Relaxed crystal structures

Ga2AlAsTe2Se (Cm), relaxed in r2SCAN+rVV10:
{"group": "Cm", "cell": {"a": 13.374, "b": 4.073, "c": 7.072, "beta": 99.09}, "sites": [["Ga", "2a", 0, 0, 0], ["Ga", "2a", 0.2504, 0, 0.7415], ["Al", "2a", 0.4858, 0, 0.5277], ["As", "2a", 0.0622, 0, 0.6936], ["Se", "2a", 0.3099, 0, 0.4464], ["Te", "2a", 0.5753, 0, 0.2145], ["Te", "2a", 0.8032, 0, 0.9781]]}

Ga2AlAsTe2Se (Cm), relaxed in r2SCAN+rVV10:
{"group": "Cm", "cell": {"a": 13.515, "b": 4.023, "c": 6.978, "beta": 98.82}, "sites": [["Ga", "2a", 0, 0, 0], ["Ga", "2a", 0.2526, 0, 0.7482], ["Al", "2a", 0.4987, 0, 0.5066], ["As", "2a", 0.0672, 0, 0.691], ["Te", "2a", 0.3081, 0, 0.4199], ["Se", "2a", 0.5669, 0, 0.1944], ["Te", "2a", 0.8052, 0, 0.986]]}
